Relaxed structures from a DFT study of gaseous GeMe2(OMe)2; name: dimethoxydimethylgermane

They can include metastable forms and fragments. An ion may have rearranged or come apart. Learned potentials proposed many of the starting structures.

The neutral form of GeMe2(OMe)2 (4 C, 1 Ge, 12 H and 2 O atoms, singlet), relaxed in ωB97X-D3(BJ):
19
pbc="F F F"
Ge 0.517 -0.138 0.029
C 1.914 1.101 -0.469
H 2.537 0.662 -1.263
H 2.551 1.334 0.396
H 1.472 2.032 -0.851
C 1.059 -1.891 0.637
H 1.729 -1.796 1.504
H 0.178 -2.472 0.942
H 1.586 -2.431 -0.163
C -1.687 -1.045 -1.337
O -0.527 -0.24 -1.413
H -2.334 -0.761 -0.487
H -2.263 -0.917 -2.268
H -1.439 -2.119 -1.235
C -1.075 1.78 1.181
O -0.486 0.506 1.355
H -1.68 1.834 0.258
H -0.316 2.584 1.141
H -1.736 1.979 2.04

The cation of GeMe2(OMe)2 (4 C, 1 Ge, 12 H and 2 O atoms, charge +1, doublet), relaxed in ωB97X-D3(BJ):
19
pbc="F F F"
Ge 0.28 -0.535 0.393
C -1.299 -1.254 1.205
H -1.149 -1.294 2.294
H -2.171 -0.621 0.99
H -1.48 -2.272 0.834
C 1.936 -1.464 0.173
H 2.361 -1.649 1.171
H 2.639 -0.842 -0.399
H 1.781 -2.427 -0.332
C -0.146 0.525 -2.372
O -0.303 -0.554 -1.537
H 0.424 0.167 -3.261
H -1.15 0.73 -2.816
H 0.3 1.407 -1.892
C -0.454 2.045 1.133
O 0.55 1.171 0.597
H 0.01 3.032 1.267
H -0.818 1.692 2.11
H -1.309 2.145 0.443
